Relaxed structures: P6222 TaGe2(10-10) on I41md NbP(103)

3 cells of TaGe2(10-10) on 4 of NbP(103), with [0001] along [010]; the film is strained by +2.2% and −0.9% in the plane and +0.2% along its normal. The learned potential PET-MAD placed the film on the substrate, for up to three pairs of terminations. DFT then relaxed up to 6 Å on each side of the interface, with the rest of the substrate held and the rest of the film rigid, and the same atoms of each slab alone.

The interface (54 Ge, 40 Nb, 40 P and 27 Ta atoms), relaxed in r2SCAN+rVV10:
161
Lattice="-6.6686 0 0 0 -15.1653 0 0 0 38.4" pbc="T T F"
P -6.667 -14.83 7.065
P -3.332 -14.83 7.065
P -5 -7.247 7.065
P -1.665 -7.247 7.065
Nb -5 -12.955 7.153
Nb -1.666 -12.955 7.153
Nb -6.667 -5.372 7.153
Nb -3.333 -5.372 7.153
Nb -5 -9.62 7.559
Nb -1.666 -9.62 7.559
Nb -6.667 -2.038 7.559
Nb -3.333 -2.038 7.559
P -6.667 -11.35 7.928
P -3.333 -11.35 7.928
P -5 -3.767 7.928
P -1.666 -3.767 7.928
Nb -5.001 -15.037 9.159
Nb -1.667 -15.037 9.159
Nb -6.668 -7.454 9.159
Nb -3.334 -7.454 9.159
Nb -5.001 -11.821 9.857
Nb -1.666 -11.821 9.857
P -5.003 -9.255 9.924
P -1.669 -9.255 9.924
Nb -6.668 -4.238 9.857
Nb -3.333 -4.238 9.857
P -3.336 -1.672 9.924
P -0.001 -1.672 9.924
P -3.335 -13.643 10.503
P -0.001 -13.643 10.503
P -5.002 -6.06 10.503
P -1.668 -6.06 10.503
Nb -3.334 -9.668 11.759
Nb 0 -9.668 11.759
Nb -5.002 -2.085 11.759
Nb -1.667 -2.085 11.759
Nb -5.002 -14.009 12.386
Nb -1.667 -14.009 12.386
P -5.002 -11.476 12.39
P -1.667 -11.476 12.39
Nb -3.334 -6.426 12.386
Nb 0 -6.426 12.386
P -3.334 -3.894 12.39
P 0 -3.894 12.39
P -5.005 -8.232 13.032
P -1.665 -8.237 13.033
P -3.331 -0.643 13.015
P 0 -0.641 13.015
Nb -3.337 -11.874 14.26
Nb -0.004 -11.873 14.258
Nb -5.001 -4.304 14.258
Nb -1.667 -4.294 14.254
P -5.004 -13.666 14.887
P -1.675 -13.673 14.898
Nb -6.667 -8.633 14.928
Nb -3.33 -8.629 14.926
P -3.334 -6.113 14.911
P -0.012 -6.113 14.921
Nb -4.989 -1.023 14.888
Nb -1.658 -1.01 14.91
P -6.641 -2.83 15.425
P -3.336 -2.826 15.45
P -5.031 -10.424 15.504
P -1.643 -10.434 15.494
Nb -6.668 -14.086 16.784
Nb -3.342 -14.113 16.756
Nb -5.026 -6.511 16.806
Nb -1.672 -6.497 16.818
Nb -1.623 -3.186 17.243
Nb -3.352 -10.831 17.289
Nb -5.034 -3.197 17.285
Nb -6.656 -10.803 17.361
P -3.348 -8.291 17.449
P -5.038 -0.739 17.485
P -1.653 -0.699 17.494
P -0.048 -8.314 17.593
P -3.353 -4.941 17.805
P -4.993 -12.596 17.921
P -1.695 -12.576 17.869
P -0.013 -4.977 17.972
Ta -1.88 -9.197 19.357
Ta -1.743 -14.416 19.527
Ta -1.787 -4.456 19.678
Ge -4.272 -10.341 19.765
Ge -6.131 -3.078 19.843
Ge -4.142 -0.261 19.824
Ge -6.105 -13.242 19.966
Ge -6.175 -8.214 20.002
Ge -4.095 -5.545 20.118
Ge -1.787 -1.843 20.212
Ge -1.882 -11.82 20.414
Ge -1.798 -6.881 20.646
Ta -6.31 -10.643 21.382
Ta -4.013 -8.13 21.448
Ta -3.985 -3.092 21.441
Ta -6.262 -0.509 21.421
Ta -3.961 -13.172 21.503
Ta -6.293 -5.52 21.493
Ge -1.787 -14.452 22.239
Ge -1.827 -9.411 22.199
Ge -1.794 -4.25 22.33
Ge -6.266 -13.187 22.837
Ge -4.027 -10.656 22.785
Ge -6.258 -3.022 22.808
Ge -3.986 -0.533 22.78
Ge -6.274 -8.16 22.85
Ge -4.014 -5.538 22.889
Ta -1.807 -11.914 23.601
Ta -1.802 -6.853 23.582
Ta -1.801 -1.788 23.631
Ge -6.239 -10.613 24.238
Ge -4.036 -8.158 24.243
Ge -6.221 -0.482 24.231
Ge -4.037 -13.215 24.254
Ge -6.246 -5.553 24.256
Ge -4.048 -3.076 24.252
Ge -1.803 -14.432 24.968
Ge -1.803 -9.377 24.968
Ge -1.803 -4.322 24.968
Ta -6.256 -13.168 25.696
Ta -4.021 -10.64 25.695
Ta -6.256 -8.113 25.696
Ta -4.021 -5.585 25.695
Ta -6.256 -3.058 25.696
Ta -4.021 -0.529 25.695
Ge -1.803 -11.901 26.471
Ge -1.803 -6.845 26.471
Ge -1.803 -1.79 26.471
Ge -4.038 -13.142 27.151
Ge -6.234 -10.664 27.154
Ge -4.038 -8.087 27.151
Ge -6.234 -5.608 27.154
Ge -4.038 -3.032 27.151
Ge -6.234 -0.553 27.154
Ta -1.802 -14.43 27.787
Ta -1.802 -9.375 27.787
Ta -1.802 -4.319 27.787
Ge -6.284 -13.133 28.568
Ge -3.983 -10.674 28.576
Ge -6.284 -8.077 28.568
Ge -3.983 -5.618 28.576
Ge -6.284 -3.022 28.568
Ge -3.983 -0.563 28.576
Ge -1.8 -11.908 29.513
Ge -1.8 -6.853 29.513
Ge -1.8 -1.798 29.513
Ta -4.002 -13.24 29.908
Ta -6.273 -10.566 29.909
Ta -4.002 -8.185 29.908
Ta -6.273 -5.511 29.909
Ta -4.002 -3.13 29.908
Ta -6.273 -0.456 29.909
Ge -1.803 -14.438 30.724
Ge -1.803 -9.383 30.724
Ge -1.803 -4.327 30.724
Ge -6.272 -12.916 31.37
Ge -4 -10.897 31.383
Ge -6.272 -7.861 31.37
Ge -4 -5.842 31.383
Ge -6.272 -2.805 31.37
Ge -4 -0.787 31.383

The strained slab of P6222 TaGe2(10-10) alone (54 Ge and 27 Ta atoms), relaxed in r2SCAN+rVV10:
81
Lattice="-6.6686 0 0 0 -15.1653 0 0 0 25.6" pbc="T T F"
Ta -1.8 -14.458 6.959
Ge -6.098 -13.428 7.044
Ge -4.17 -10.432 7.043
Ta -1.8 -9.403 6.959
Ge -6.098 -8.373 7.044
Ge -4.17 -5.377 7.043
Ta -1.8 -4.348 6.959
Ge -6.098 -3.318 7.044
Ge -4.17 -0.322 7.043
Ge -1.799 -11.93 7.835
Ge -1.799 -6.875 7.835
Ge -1.799 -1.82 7.835
Ta -3.977 -13.211 8.671
Ta -6.289 -10.651 8.671
Ta -3.977 -8.156 8.671
Ta -6.289 -5.596 8.671
Ta -3.977 -3.101 8.671
Ta -6.289 -0.54 8.671
Ge -1.799 -14.459 9.561
Ge -1.799 -9.403 9.561
Ge -1.799 -4.348 9.561
Ge -6.255 -13.212 10.035
Ge -4.012 -10.65 10.035
Ge -6.255 -8.157 10.035
Ge -4.012 -5.595 10.035
Ge -6.255 -3.102 10.035
Ge -4.012 -0.54 10.035
Ta -1.799 -11.931 10.834
Ta -1.799 -6.876 10.834
Ta -1.799 -1.821 10.834
Ge -4.042 -13.223 11.497
Ge -6.225 -10.639 11.497
Ge -4.042 -8.168 11.497
Ge -6.225 -5.584 11.497
Ge -4.042 -3.113 11.497
Ge -6.225 -0.529 11.497
Ge -1.799 -14.459 12.224
Ge -1.799 -9.404 12.224
Ge -1.799 -4.349 12.224
Ta -6.252 -13.195 12.953
Ta -4.017 -10.667 12.951
Ta -6.252 -8.14 12.953
Ta -4.017 -5.612 12.951
Ta -6.252 -3.085 12.953
Ta -4.017 -0.556 12.951
Ge -1.799 -11.928 13.728
Ge -1.799 -6.872 13.728
Ge -1.799 -1.817 13.728
Ge -4.034 -13.169 14.408
Ge -6.23 -10.691 14.411
Ge -4.034 -8.114 14.408
Ge -6.23 -5.635 14.411
Ge -4.034 -3.059 14.408
Ge -6.23 -0.58 14.411
Ta -1.798 -14.457 15.044
Ta -1.798 -9.402 15.044
Ta -1.798 -4.346 15.044
Ge -6.28 -13.159 15.825
Ge -3.979 -10.701 15.832
Ge -6.28 -8.104 15.825
Ge -3.979 -5.645 15.832
Ge -6.28 -3.049 15.825
Ge -3.979 -0.59 15.832
Ge -1.796 -11.935 16.77
Ge -1.796 -6.88 16.77
Ge -1.796 -1.825 16.77
Ta -3.998 -13.267 17.165
Ta -6.269 -10.593 17.166
Ta -3.998 -8.212 17.165
Ta -6.269 -5.538 17.166
Ta -3.998 -3.157 17.165
Ta -6.269 -0.483 17.166
Ge -1.799 -14.465 17.981
Ge -1.799 -9.41 17.981
Ge -1.799 -4.354 17.981
Ge -6.268 -12.943 18.627
Ge -3.995 -10.924 18.64
Ge -6.268 -7.888 18.627
Ge -3.995 -5.869 18.64
Ge -6.268 -2.832 18.627
Ge -3.995 -0.814 18.64

The interface (54 Ge, 40 Nb, 40 P and 27 Ta atoms), relaxed in r2SCAN+rVV10:
161
Lattice="-6.6686 0 0 0 -15.1653 0 0 0 38.4" pbc="T T F"
P -6.667 -14.83 7.09
P -3.332 -14.83 7.09
P -5 -7.247 7.09
P -1.665 -7.247 7.09
Nb -5 -12.955 7.178
Nb -1.666 -12.955 7.178
Nb -6.667 -5.372 7.178
Nb -3.333 -5.372 7.178
Nb -5 -9.62 7.584
Nb -1.666 -9.62 7.584
Nb -6.667 -2.038 7.584
Nb -3.333 -2.038 7.584
P -6.667 -11.35 7.952
P -3.333 -11.35 7.952
P -5 -3.767 7.952
P -1.666 -3.767 7.952
Nb -5.001 -15.037 9.184
Nb -1.667 -15.037 9.184
Nb -6.668 -7.454 9.184
Nb -3.334 -7.454 9.184
Nb -5.001 -11.821 9.882
Nb -1.666 -11.821 9.882
P -5.003 -9.255 9.948
P -1.669 -9.255 9.948
Nb -6.668 -4.238 9.882
Nb -3.333 -4.238 9.882
P -3.336 -1.672 9.948
P -0.001 -1.672 9.948
P -3.335 -13.643 10.527
P -0.001 -13.643 10.527
P -5.002 -6.06 10.527
P -1.668 -6.06 10.527
Nb -3.334 -9.668 11.784
Nb 0 -9.668 11.784
Nb -5.002 -2.085 11.784
Nb -1.667 -2.085 11.784
Nb -5.002 -14.009 12.41
Nb -1.667 -14.009 12.41
P -5.002 -11.476 12.415
P -1.667 -11.476 12.415
Nb -3.334 -6.426 12.41
Nb 0 -6.426 12.41
P -3.334 -3.894 12.415
P 0 -3.894 12.415
P -5.006 -8.231 13.049
P -3.331 -0.645 13.033
P -0.003 -0.645 13.034
P -1.664 -8.235 13.051
Nb -6.667 -11.864 14.287
Nb -3.333 -11.854 14.293
Nb -4.998 -4.285 14.304
Nb -1.67 -4.285 14.303
P -4.966 -13.671 14.888
P -1.689 -13.668 14.907
Nb -3.337 -8.637 14.937
Nb -0.001 -8.633 14.949
P -3.337 -6.105 14.921
P -0.004 -6.1 14.937
Nb -5.002 -1.045 14.907
Nb -1.666 -1.046 14.917
P -0.009 -2.866 15.549
P -1.667 -10.455 15.572
P -5.003 -10.424 15.564
P -3.308 -2.82 15.566
Nb -6.63 -14.046 16.713
Nb -3.361 -14.031 16.791
Nb -5.007 -6.51 16.792
Nb -1.688 -6.471 16.835
Nb -0.005 -10.81 17.395
P -3.338 -8.259 17.43
Nb -5.024 -3.198 17.405
P -4.963 -0.667 17.382
P -1.631 -0.609 17.405
Nb -3.318 -10.796 17.457
P -0.051 -8.286 17.487
Nb -1.6 -3.162 17.472
P -3.369 -4.914 17.819
P -5.004 -12.555 18.073
P -1.67 -12.635 18.176
P -6.622 -5.054 18.204
Ge -6.603 -14.033 19.263
Ge -1.622 -10.386 19.521
Ge -6.416 -2.304 19.478
Ge -6.126 -7.744 19.703
Ge -2.011 -5.636 19.687
Ge -2.07 -0.788 19.696
Ge -3.934 -9.145 19.919
Ge -4.149 -3.973 20.083
Ge -4.032 -14.271 20.219
Ta -1.81 -12.928 20.957
Ta -6.294 -5.352 21.012
Ta -6.258 -10.239 21.092
Ta -1.766 -7.93 21.138
Ta -1.846 -3.023 21.068
Ta -6.278 -0.354 21.229
Ge -4.022 -11.605 21.597
Ge -4.03 -6.61 21.692
Ge -4.03 -1.62 21.807
Ge -6.209 -12.87 22.318
Ge -1.84 -10.456 22.447
Ge -6.245 -2.874 22.426
Ge -6.197 -7.849 22.501
Ge -1.824 -5.435 22.516
Ge -1.844 -0.32 22.522
Ta -4.055 -14.229 23.192
Ta -4.021 -9.177 23.197
Ta -4.038 -4.134 23.235
Ge -1.789 -12.919 23.827
Ge -6.262 -10.463 23.872
Ge -1.806 -7.884 23.877
Ge -6.253 -5.399 23.901
Ge -1.799 -2.832 23.873
Ge -6.257 -0.327 23.929
Ge -4.032 -11.705 24.517
Ge -4.031 -6.649 24.564
Ge -4.04 -1.594 24.562
Ta -6.254 -12.962 25.32
Ta -1.821 -10.435 25.321
Ta -6.254 -7.907 25.32
Ta -1.821 -5.38 25.321
Ta -6.254 -2.852 25.32
Ta -1.821 -0.325 25.321
Ge -4.036 -14.223 26.054
Ge -4.036 -9.167 26.054
Ge -4.036 -4.112 26.054
Ge -1.787 -12.984 26.773
Ge -6.285 -10.409 26.77
Ge -1.787 -7.929 26.773
Ge -6.285 -5.354 26.77
Ge -1.787 -2.873 26.773
Ge -6.285 -0.299 26.77
Ta -4.036 -11.696 27.452
Ta -4.036 -6.641 27.452
Ta -4.036 -1.585 27.452
Ge -6.245 -12.946 28.246
Ge -1.824 -10.449 28.245
Ge -6.245 -7.891 28.246
Ge -1.824 -5.394 28.245
Ge -6.245 -2.836 28.246
Ge -1.824 -0.339 28.245
Ge -4.035 -14.224 28.72
Ge -4.035 -9.169 28.72
Ge -4.035 -4.114 28.72
Ta -1.844 -12.998 29.588
Ta -6.226 -10.4 29.583
Ta -1.844 -7.943 29.588
Ta -6.226 -5.345 29.583
Ta -1.844 -2.888 29.588
Ta -6.226 -0.29 29.583
Ge -4.035 -11.691 30.489
Ge -4.035 -6.636 30.489
Ge -4.035 -1.581 30.489
Ge -6.416 -13.153 31.214
Ge -1.641 -10.248 31.216
Ge -6.416 -8.098 31.214
Ge -1.641 -5.193 31.216
Ge -6.416 -3.043 31.214
Ge -1.641 -0.138 31.216
Ta -4.027 -14.219 31.322
Ta -4.027 -9.164 31.322
Ta -4.027 -4.109 31.322

The strained slab of P6222 TaGe2(10-10) alone (54 Ge and 27 Ta atoms), relaxed in r2SCAN+rVV10:
81
Lattice="-6.6686 0 0 0 -15.1653 0 0 0 25.6" pbc="T T F"
Ge -6.21 -12.788 6.917
Ge -1.699 -10.902 6.921
Ge -6.179 -7.752 6.946
Ge -1.724 -5.832 6.94
Ge -6.186 -2.692 6.931
Ge -1.726 -0.776 6.949
Ge -3.962 -14.375 7.569
Ge -3.944 -9.317 7.57
Ge -3.954 -4.263 7.572
Ta -1.745 -13.239 8.42
Ta -6.161 -10.454 8.421
Ta -1.737 -8.167 8.425
Ta -6.167 -5.411 8.423
Ta -1.739 -3.12 8.421
Ta -6.168 -0.361 8.426
Ge -3.952 -11.846 8.956
Ge -3.952 -6.789 8.962
Ge -3.952 -1.737 8.96
Ge -6.132 -13.059 9.742
Ge -1.774 -10.634 9.745
Ge -6.129 -8.001 9.756
Ge -1.775 -5.581 9.755
Ge -6.131 -2.947 9.75
Ge -1.777 -0.527 9.758
Ta -3.955 -14.372 10.543
Ta -3.952 -9.32 10.543
Ta -3.953 -4.263 10.544
Ge -1.721 -13.083 11.186
Ge -6.185 -10.61 11.187
Ge -1.722 -8.028 11.188
Ge -6.184 -5.553 11.188
Ge -1.722 -2.974 11.188
Ge -6.184 -0.499 11.188
Ge -3.953 -11.846 11.873
Ge -3.953 -6.79 11.876
Ge -3.953 -1.735 11.876
Ta -6.17 -13.11 12.642
Ta -1.736 -10.584 12.644
Ta -6.17 -8.055 12.642
Ta -1.736 -5.529 12.644
Ta -6.17 -3 12.642
Ta -1.736 -0.474 12.644
Ge -3.951 -14.371 13.377
Ge -3.951 -9.316 13.377
Ge -3.951 -4.261 13.377
Ge -1.702 -13.132 14.096
Ge -6.2 -10.558 14.093
Ge -1.702 -8.077 14.096
Ge -6.2 -5.503 14.093
Ge -1.702 -3.022 14.096
Ge -6.2 -0.448 14.093
Ta -3.951 -11.844 14.775
Ta -3.951 -6.789 14.775
Ta -3.951 -1.733 14.775
Ge -6.16 -13.094 15.569
Ge -1.739 -10.597 15.567
Ge -6.16 -8.039 15.569
Ge -1.739 -5.542 15.567
Ge -6.16 -2.984 15.569
Ge -1.739 -0.487 15.567
Ge -3.95 -14.372 16.043
Ge -3.95 -9.317 16.043
Ge -3.95 -4.262 16.043
Ta -1.759 -13.146 16.911
Ta -6.141 -10.548 16.906
Ta -1.759 -8.091 16.911
Ta -6.141 -5.493 16.906
Ta -1.759 -3.036 16.911
Ta -6.141 -0.438 16.906
Ge -3.95 -11.84 17.812
Ge -3.95 -6.785 17.812
Ge -3.95 -1.73 17.812
Ge -6.331 -13.301 18.537
Ge -1.557 -10.397 18.539
Ge -6.331 -8.246 18.537
Ge -1.557 -5.341 18.539
Ge -6.331 -3.191 18.537
Ge -1.557 -0.286 18.539
Ta -3.943 -14.367 18.645
Ta -3.943 -9.312 18.645
Ta -3.943 -4.257 18.645
